Relaxed structures from a DFT study of SiMe4 adsorbed on bare Ru(0001)

They can include metastable forms and reference structures, such as a clean host or a free molecule. Learned potentials proposed many of the starting structures, and made any amorphous part.

A slab (C4H12Ru64Si), relaxed in r2SCAN+rVV10 with the first 32 atoms held:
81
Lattice="10.788 0 0 -5.394 9.3427 0 0 0 27" pbc="T T F"
Ru 0 1.557 5
Ru 2.697 1.557 5
Ru 5.394 1.557 5
Ru 8.091 1.557 5
Ru -1.349 3.893 5
Ru 1.349 3.893 5
Ru 4.045 3.893 5
Ru 6.743 3.893 5
Ru -2.697 6.229 5
Ru 0 6.229 5
Ru 2.697 6.229 5
Ru 5.394 6.229 5
Ru -4.045 8.564 5
Ru -1.349 8.564 5
Ru 1.349 8.564 5
Ru 4.045 8.564 5
Ru 1.349 0.779 7.126
Ru 4.045 0.779 7.126
Ru 6.743 0.779 7.126
Ru 9.44 0.779 7.126
Ru 0 3.114 7.126
Ru 2.697 3.114 7.126
Ru 5.394 3.114 7.126
Ru 8.091 3.114 7.126
Ru -1.349 5.45 7.126
Ru 1.349 5.45 7.126
Ru 4.045 5.45 7.126
Ru 6.743 5.45 7.126
Ru -2.697 7.786 7.126
Ru 0 7.786 7.126
Ru 2.697 7.786 7.126
Ru 5.394 7.786 7.126
Ru 0.01 1.552 9.244
Ru 5.401 1.552 9.243
Ru 8.101 1.55 9.247
Ru -1.338 3.886 9.249
Ru 4.056 3.889 9.248
Ru 6.749 3.887 9.249
Ru -2.688 6.224 9.245
Ru 0.011 6.223 9.249
Ru 2.706 6.222 9.241
Ru -1.34 8.562 9.248
Ru 1.359 8.56 9.246
Ru 4.053 8.56 9.244
Ru 2.705 1.551 9.252
Ru 1.356 3.888 9.252
Ru 5.402 6.223 9.251
Ru -4.036 8.56 9.25
Ru 1.343 0.753 11.3
Ru 4.062 0.755 11.29
Ru 6.743 0.778 11.298
Ru 9.444 0.779 11.297
Ru -0.024 3.115 11.292
Ru 2.706 3.115 11.335
Ru 5.42 3.114 11.291
Ru 8.096 3.107 11.297
Ru -1.34 5.446 11.296
Ru 6.744 5.446 11.297
Ru 1.339 5.469 11.29
Ru 4.064 5.467 11.292
Ru -2.688 7.783 11.295
Ru 0.006 7.786 11.297
Ru 2.702 7.778 11.298
Ru 5.391 7.78 11.295
H 2.038 3.195 13.211
H 3.653 2.556 13.847
H 0.942 0.462 13.873
C 2.761 3.146 14.074
H 3.047 4.169 14.322
H -0.461 3.087 14.408
H 2.421 0 14.724
C 1.464 0.517 14.84
Si 1.679 2.295 15.371
C 0.027 3.166 15.387
H -4.538 9.291 15.55
H 0.131 4.229 15.616
H -0.652 2.729 16.124
H 3.505 1.914 17.008
C 2.527 2.399 17.032
H 2.675 3.438 17.338
H 1.931 1.908 17.805

A slab (C4H12Ru64Si), relaxed in r2SCAN+rVV10 with the first 32 atoms held:
81
Lattice="10.788 0 0 -5.394 9.3427 0 0 0 27" pbc="T T F"
Ru 0 1.557 5
Ru 2.697 1.557 5
Ru 5.394 1.557 5
Ru 8.091 1.557 5
Ru -1.349 3.893 5
Ru 1.349 3.893 5
Ru 4.045 3.893 5
Ru 6.743 3.893 5
Ru -2.697 6.229 5
Ru 0 6.229 5
Ru 2.697 6.229 5
Ru 5.394 6.229 5
Ru -4.045 8.564 5
Ru -1.349 8.564 5
Ru 1.349 8.564 5
Ru 4.045 8.564 5
Ru 1.349 0.779 7.126
Ru 4.045 0.779 7.126
Ru 6.743 0.779 7.126
Ru 9.44 0.779 7.126
Ru 0 3.114 7.126
Ru 2.697 3.114 7.126
Ru 5.394 3.114 7.126
Ru 8.091 3.114 7.126
Ru -1.349 5.45 7.126
Ru 1.349 5.45 7.126
Ru 4.045 5.45 7.126
Ru 6.743 5.45 7.126
Ru -2.697 7.786 7.126
Ru 0 7.786 7.126
Ru 2.697 7.786 7.126
Ru 5.394 7.786 7.126
Ru 2.706 1.554 9.25
Ru 8.099 1.554 9.25
Ru -1.337 3.885 9.244
Ru 1.356 3.885 9.245
Ru 4.054 3.888 9.246
Ru 6.754 3.888 9.247
Ru -2.688 6.228 9.248
Ru 0.009 6.225 9.244
Ru 2.705 6.227 9.248
Ru 5.403 6.227 9.249
Ru -1.341 8.559 9.242
Ru 1.359 8.559 9.24
Ru 0.009 1.552 9.261
Ru 5.403 1.55 9.254
Ru -4.037 8.559 9.251
Ru 4.055 8.559 9.25
Ru 1.373 0.779 11.328
Ru 4.071 0.776 11.29
Ru 6.726 0.776 11.29
Ru 9.424 0.778 11.328
Ru 0.007 3.144 11.289
Ru 2.712 3.13 11.291
Ru 5.399 3.109 11.296
Ru 8.087 3.128 11.29
Ru -1.342 5.445 11.297
Ru 1.35 5.444 11.297
Ru 4.049 5.454 11.297
Ru 6.749 5.455 11.297
Ru 5.397 7.745 11.292
Ru -2.685 7.763 11.291
Ru 0.004 7.789 11.297
Ru 2.694 7.761 11.292
H 1.456 0.138 13.325
H 9.327 0.148 13.329
H 9.366 1.899 13.848
H 1.444 1.887 13.853
C 1.492 0.847 14.193
C 9.304 0.862 14.193
H 5.384 7.357 14.597
H 2.469 0.682 14.651
H 8.325 0.713 14.654
Si 0.002 0.4 15.245
C 5.387 7.902 15.548
H 4.502 7.59 16.108
H 6.269 7.581 16.107
H 0.011 2.45 16.639
C 0.006 1.376 16.837
H 0.887 1.142 17.439
H 9.911 1.15 17.438

A slab (C4H12Ru64Si), relaxed in r2SCAN+rVV10 with the first 32 atoms held:
81
Lattice="10.788 0 0 -5.394 9.3427 0 0 0 27" pbc="T T F"
Ru 0 1.557 5
Ru 2.697 1.557 5
Ru 5.394 1.557 5
Ru 8.091 1.557 5
Ru -1.349 3.893 5
Ru 1.349 3.893 5
Ru 4.045 3.893 5
Ru 6.743 3.893 5
Ru -2.697 6.229 5
Ru 0 6.229 5
Ru 2.697 6.229 5
Ru 5.394 6.229 5
Ru -4.045 8.564 5
Ru -1.349 8.564 5
Ru 1.349 8.564 5
Ru 4.045 8.564 5
Ru 1.349 0.779 7.126
Ru 4.045 0.779 7.126
Ru 6.743 0.779 7.126
Ru 9.44 0.779 7.126
Ru 0 3.114 7.126
Ru 2.697 3.114 7.126
Ru 5.394 3.114 7.126
Ru 8.091 3.114 7.126
Ru -1.349 5.45 7.126
Ru 1.349 5.45 7.126
Ru 4.045 5.45 7.126
Ru 6.743 5.45 7.126
Ru -2.697 7.786 7.126
Ru 0 7.786 7.126
Ru 2.697 7.786 7.126
Ru 5.394 7.786 7.126
Ru 5.404 1.554 9.249
Ru -1.337 3.887 9.247
Ru 1.36 3.885 9.245
Ru 4.053 3.885 9.244
Ru 6.751 3.888 9.247
Ru -2.688 6.227 9.249
Ru 0.009 6.227 9.248
Ru 2.706 6.225 9.244
Ru 5.402 6.227 9.247
Ru -4.036 8.559 9.249
Ru 1.356 8.559 9.241
Ru 4.056 8.559 9.241
Ru 8.1 1.55 9.254
Ru 0.008 1.554 9.25
Ru 2.705 1.552 9.261
Ru -1.34 8.559 9.251
Ru 1.333 0.778 11.326
Ru 4.07 0.779 11.329
Ru 6.768 0.776 11.29
Ru 9.424 0.775 11.29
Ru -0.003 3.128 11.29
Ru 2.702 3.143 11.289
Ru 5.41 3.13 11.291
Ru 8.096 3.108 11.296
Ru 1.355 5.445 11.297
Ru 4.047 5.444 11.297
Ru -1.342 5.454 11.296
Ru 6.745 5.454 11.297
Ru -2.695 7.745 11.291
Ru 0.012 7.762 11.291
Ru 2.701 7.789 11.297
Ru 5.391 7.762 11.292
H 4.148 0.123 13.302
H 1.214 0.155 13.34
H 4.122 1.876 13.831
H 1.263 1.89 13.896
C 1.213 0.847 14.222
C 4.189 0.837 14.168
H -2.697 7.337 14.533
H 5.175 0.682 14.612
H 0.244 0.684 14.7
Si 2.717 0.365 15.235
C -2.674 7.86 15.496
H -1.779 7.529 16.027
H -3.545 7.531 16.068
H 2.753 2.382 16.676
C 2.753 1.304 16.849
H 3.646 1.057 17.427
H 1.882 1.063 17.462

A slab (C4H12Ru64Si), relaxed in r2SCAN+rVV10 with the first 32 atoms held:
81
Lattice="10.788 0 0 -5.394 9.3427 0 0 0 27" pbc="T T F"
Ru 0 1.557 5
Ru 2.697 1.557 5
Ru 5.394 1.557 5
Ru 8.091 1.557 5
Ru -1.349 3.893 5
Ru 1.349 3.893 5
Ru 4.045 3.893 5
Ru 6.743 3.893 5
Ru -2.697 6.229 5
Ru 0 6.229 5
Ru 2.697 6.229 5
Ru 5.394 6.229 5
Ru -4.045 8.564 5
Ru -1.349 8.564 5
Ru 1.349 8.564 5
Ru 4.045 8.564 5
Ru 1.349 0.779 7.126
Ru 4.045 0.779 7.126
Ru 6.743 0.779 7.126
Ru 9.44 0.779 7.126
Ru 0 3.114 7.126
Ru 2.697 3.114 7.126
Ru 5.394 3.114 7.126
Ru 8.091 3.114 7.126
Ru -1.349 5.45 7.126
Ru 1.349 5.45 7.126
Ru 4.045 5.45 7.126
Ru 6.743 5.45 7.126
Ru -2.697 7.786 7.126
Ru 0 7.786 7.126
Ru 2.697 7.786 7.126
Ru 5.394 7.786 7.126
Ru 0.009 1.555 9.248
Ru 2.708 1.553 9.247
Ru 5.402 1.553 9.244
Ru 1.355 3.888 9.243
Ru 4.056 3.886 9.247
Ru 6.753 3.888 9.244
Ru 0.011 6.224 9.248
Ru 2.704 6.223 9.249
Ru 5.405 6.222 9.249
Ru -4.034 8.558 9.249
Ru -1.339 8.558 9.241
Ru 4.055 8.559 9.245
Ru 8.101 1.553 9.25
Ru -1.34 3.886 9.252
Ru -2.689 6.224 9.252
Ru 1.356 8.559 9.252
Ru 1.354 0.779 11.297
Ru 4.051 0.771 11.298
Ru 6.74 0.773 11.296
Ru 9.448 0.776 11.295
Ru 0.017 3.09 11.291
Ru 2.697 3.114 11.298
Ru 5.398 3.115 11.297
Ru 8.085 3.089 11.301
Ru 4.051 5.443 11.297
Ru -1.339 5.452 11.335
Ru 1.374 5.45 11.291
Ru 6.718 5.451 11.292
Ru -2.707 7.805 11.29
Ru 0.018 7.803 11.292
Ru 2.699 7.781 11.297
Ru 5.403 7.782 11.296
H -2.002 5.575 13.213
H -0.403 4.883 13.833
H 7.655 2.84 13.873
C -1.276 5.494 14.072
H -0.958 6.507 14.324
H 6.293 5.485 14.4
H 9.127 2.357 14.724
C 8.177 2.886 14.841
Si -2.372 4.661 15.369
C 6.776 5.554 15.383
H 7.561 2.325 15.55
H 6.893 6.615 15.615
H 6.088 5.123 16.114
H -0.551 4.261 17.009
C -1.523 4.758 17.032
H -1.362 5.795 17.334
H -2.126 4.276 17.805

A slab (C4H12Ru64Si), relaxed in rev-vdW-DF2 with the first 32 atoms held:
81
Lattice="10.8452 0 0 -5.4226 9.3922 0 0 0 27.1431" pbc="T T F"
Ru 0 1.565 5.026
Ru 2.711 1.565 5.026
Ru 5.423 1.565 5.026
Ru 8.134 1.565 5.026
Ru -1.356 3.914 5.026
Ru 1.356 3.914 5.026
Ru 4.066 3.914 5.026
Ru 6.779 3.914 5.026
Ru -2.711 6.262 5.026
Ru 0 6.262 5.026
Ru 2.711 6.262 5.026
Ru 5.423 6.262 5.026
Ru -4.066 8.609 5.026
Ru -1.356 8.609 5.026
Ru 1.356 8.609 5.026
Ru 4.066 8.609 5.026
Ru 1.356 0.783 7.164
Ru 4.066 0.783 7.164
Ru 6.779 0.783 7.164
Ru 9.49 0.783 7.164
Ru 0 3.131 7.164
Ru 2.711 3.131 7.164
Ru 5.423 3.131 7.164
Ru 8.134 3.131 7.164
Ru -1.356 5.479 7.164
Ru 1.356 5.479 7.164
Ru 4.066 5.479 7.164
Ru 6.779 5.479 7.164
Ru -2.711 7.827 7.164
Ru 0 7.827 7.164
Ru 2.711 7.827 7.164
Ru 5.423 7.827 7.164
Ru 0.005 1.563 9.299
Ru 2.72 1.563 9.297
Ru 5.427 1.56 9.298
Ru 8.143 1.561 9.297
Ru -1.347 3.908 9.296
Ru 1.363 3.908 9.29
Ru 4.073 3.908 9.297
Ru 6.786 3.909 9.292
Ru -2.705 6.261 9.296
Ru 0.009 6.258 9.294
Ru 2.717 6.259 9.293
Ru 5.43 6.26 9.296
Ru -4.06 8.605 9.299
Ru -1.35 8.606 9.291
Ru 1.363 8.605 9.294
Ru 4.075 8.606 9.29
Ru 1.362 0.783 11.394
Ru 4.09 0.782 11.354
Ru 6.779 0.777 11.358
Ru 9.469 0.781 11.355
Ru -0.008 3.149 11.352
Ru 2.727 3.147 11.354
Ru 5.423 3.128 11.358
Ru 8.14 3.13 11.356
Ru -1.351 5.479 11.358
Ru 1.358 5.472 11.359
Ru 4.067 5.481 11.358
Ru 6.782 5.481 11.358
Ru -2.697 7.805 11.353
Ru -0.001 7.828 11.359
Ru 2.719 7.827 11.36
Ru 5.413 7.8 11.354
H 0.975 0.279 13.304
H 1.391 1.931 14.03
H 9.028 0.581 14.232
C 1.428 0.843 14.178
H 2.468 0.514 14.313
H 5.292 7.412 14.606
H 9.405 2.064 15.137
C 9.401 0.965 15.199
Si 0.263 0.282 15.574
C 5.657 7.798 15.573
H -4.185 7.376 15.74
H 8.67 0.67 15.969
H 4.991 7.406 16.358
C 0.918 0.957 17.201
H 0.962 2.057 17.184
H 1.93 0.581 17.412
H 0.267 0.66 18.037

A slab (C4H12Ru64Si), relaxed in vdW-DF2 with the first 32 atoms held:
81
Lattice="11.1785 0 0 -5.5893 9.6809 0 0 0 27.9774" pbc="T T F"
Ru 0 1.613 5.181
Ru 2.795 1.613 5.181
Ru 5.589 1.613 5.181
Ru 8.384 1.613 5.181
Ru -1.398 4.034 5.181
Ru 1.398 4.034 5.181
Ru 4.191 4.034 5.181
Ru 6.987 4.034 5.181
Ru -2.795 6.455 5.181
Ru 0 6.455 5.181
Ru 2.795 6.455 5.181
Ru 5.589 6.455 5.181
Ru -4.191 8.874 5.181
Ru -1.398 8.874 5.181
Ru 1.398 8.874 5.181
Ru 4.191 8.874 5.181
Ru 1.398 0.807 7.384
Ru 4.191 0.807 7.384
Ru 6.987 0.807 7.384
Ru 9.782 0.807 7.384
Ru 0 3.227 7.384
Ru 2.795 3.227 7.384
Ru 5.589 3.227 7.384
Ru 8.384 3.227 7.384
Ru -1.398 5.647 7.384
Ru 1.398 5.647 7.384
Ru 4.191 5.647 7.384
Ru 6.987 5.647 7.384
Ru -2.795 8.068 7.384
Ru 0 8.068 7.384
Ru 2.795 8.068 7.384
Ru 5.589 8.068 7.384
Ru 0.006 1.61 9.582
Ru 2.8 1.61 9.581
Ru 5.595 1.61 9.581
Ru 8.39 1.61 9.581
Ru -1.391 4.03 9.58
Ru 1.403 4.03 9.58
Ru 4.198 4.03 9.581
Ru 6.993 4.031 9.581
Ru -2.789 6.452 9.58
Ru 0.006 6.451 9.58
Ru 2.801 6.452 9.58
Ru 5.595 6.451 9.581
Ru -4.186 8.871 9.582
Ru -1.392 8.871 9.58
Ru 1.404 8.871 9.58
Ru 4.198 8.871 9.582
Ru 1.403 0.808 11.709
Ru 4.196 0.805 11.704
Ru 6.985 0.805 11.704
Ru 9.78 0.809 11.708
Ru 0.002 3.23 11.704
Ru 2.797 3.229 11.704
Ru 5.592 3.226 11.705
Ru 8.386 3.229 11.704
Ru -1.396 5.646 11.705
Ru 1.4 5.646 11.705
Ru 4.191 5.643 11.704
Ru 6.991 5.644 11.704
Ru -2.788 8.065 11.704
Ru 0.002 8.067 11.705
Ru 2.792 8.064 11.704
Ru 5.591 8.063 11.71
H 9.55 0.934 14.518
H 5.577 7.929 14.45
H 1.499 0.983 14.555
C 5.562 7.913 15.549
C 9.551 0.88 15.614
C 1.467 0.939 15.652
H 8.638 0.356 15.913
H 4.684 7.333 15.851
H 6.454 7.368 15.875
H 2.391 0.457 15.984
H 9.487 1.906 15.989
H 1.476 1.971 16.017
Si 5.519 9.678 16.243
C 5.496 9.615 18.137
H -4.794 9.11 18.528
H 4.619 9.074 18.505
H -0.119 0.939 18.568
